Relaxed surfaces of SrBaGaO3ZnP (P4/nmm)

Miller indices refer to the conventional cell with roughly a = 3.9 Å, c = 15.8 Å. A slab's termination, or an adsorbate's site, needn't be the most stable one. Unless it was free, the lattice is the bulk crystal's, which may come from another functional.

A (001) slab (2 Ba, 2 Ga, 6 O, 2 P, 2 Sr and 2 Zn atoms), relaxed in r2SCAN+rVV10:
16
Lattice="3.9134 0 0 0 3.9134 0 0 0 29.3059" pbc="T T F"
O 2.935 2.935 7.764
Ba 0.978 0.978 7.906
Ga 2.935 2.935 9.642
O 2.935 0.978 9.997
O 0.978 2.935 9.997
Sr 0.978 0.978 11.596
P 2.935 2.935 13.185
Zn 2.935 0.978 14.653
Zn 0.978 2.935 14.653
P 0.978 0.978 16.121
Sr 2.935 2.935 17.709
O 2.935 0.978 19.308
O 0.978 2.935 19.308
Ga 0.978 0.978 19.664
Ba 2.935 2.935 21.4
O 0.978 0.978 21.542

A (001) slab (4 Ba, 4 Ga, 12 O, 4 P, 4 Sr and 4 Zn atoms), relaxed in r2SCAN+rVV10 with the first 18 atoms held:
32
Lattice="3.9134 0 0 0 3.9134 0 0 0 45.3073" pbc="T T F"
Zn 2.935 0.978 14.653
Zn 0.978 2.935 14.653
P 0.978 0.978 16.113
Sr 2.935 2.935 17.618
O 2.935 0.978 19.176
O 0.978 2.935 19.176
Ga 0.978 0.978 19.519
Ba 2.935 2.935 21.236
O 0.978 0.978 21.406
O 2.935 2.935 23.901
Ba 0.978 0.978 24.071
Ga 2.935 2.935 25.788
O 2.935 0.978 26.132
O 0.978 2.935 26.132
Sr 0.978 0.978 27.689
P 2.935 2.935 29.194
Zn 2.935 0.978 30.654
Zn 0.978 2.935 30.654
O 2.935 2.935 7.764
Ba 0.978 0.978 7.906
Ga 2.935 2.935 9.642
O 2.935 0.978 9.997
O 0.978 2.935 9.997
Sr 0.978 0.978 11.596
P 2.935 2.935 13.185
P 0.978 0.978 32.122
Sr 2.935 2.935 33.711
O 2.935 0.978 35.31
O 0.978 2.935 35.31
Ga 0.978 0.978 35.665
Ba 2.935 2.935 37.401
O 0.978 0.978 37.543
